Crystal record: HfWMn4 (P-3m1)

HfWMn4 was built from NbWMn4 (P-3m1; itself a constructed crystal) by replacing Nb by Hf.

Method
Structure relaxed by r2SCAN in a DFT program. Relaxed separately: the hybrid HSE06, PBEsol and the machine-learned potential MACE-MPA-0.

Computing times, on virtual CPUs of a shared AMD EPYC server
Method | k-points | One run
r2SCAN | 8×8×4 | 62 s on 1 CPU
PBEsol | 8×8×4 | 40 s on 1 CPU
r2SCAN (second run) | 8×8×4 | 42 s on 1 CPU
HSE06 | 8×8×4 | 72 s on 8 CPUs
MACE-MPA-0 | n/a | under 1 s on 1 CPU
One run is the wall time to compute the 12-atom cell from scratch, at fixed geometry with those k-points, plus any analysis of its bands, orbitals and charges, which differs between methods.

The properties listed below are for a state with no moment on Mn. The formation energy's elemental references include antiferromagnetic fcc Mn. HSE06 tends to make a metal's bands too wide and its moments too large, so a GGA is often nearer to measurement. The density of states is a broadened average over interpolated bands, and can be 20% or more from the value at the Fermi level itself. A review of the runs doubts the formation energy from r2SCAN and r2SCAN (second run), as a missing or small moment may come from starting with too little spin, or none.

Properties
Property | r2SCAN | HSE06 | PBEsol | MACE-MPA-0
Formation energy (eV/atom) | 0.149 | n/a | −0.194 | −0.209
Volume per atom (Å³) | 12.89 | 12.75 | 12.72 | 13.25
Bulk modulus (GPa) | 266 | n/a | 269 | 202
Density of states within 0.4 eV of E_F (states/eV per atom) | 1.28 | 0.71 | 1.35 | n/a
Shear modulus (GPa) | 77 | n/a | 90 | 68
Debye temperature from elasticity (K) | 355 | n/a | 382 | 335

It has no band gap in r2SCAN, and the states at the Fermi level are mainly Mn d. It has none in HSE06 either.

Stability
At 0 K, PBEsol finds no imaginary vibration at the zone centre. In r2SCAN it is unstable against its elements.

Structure
data_HfWMn4
_symmetry_space_group_name_H-M 'P-3m1'
_symmetry_Int_Tables_number 164
_cell_length_a 4.757
_cell_length_b 4.757
_cell_length_c 7.893
_cell_angle_alpha 90
_cell_angle_beta 90
_cell_angle_gamma 120
loop_
_atom_site_label
_atom_site_fract_x
_atom_site_fract_y
_atom_site_fract_z
Mn1 0 0 0
Mn2 0 0 0.5
Mn3 0.3438 0.1719 0.2583
Hf1 0.3333 0.6667 0.0672
W1 0.3333 0.6667 0.4412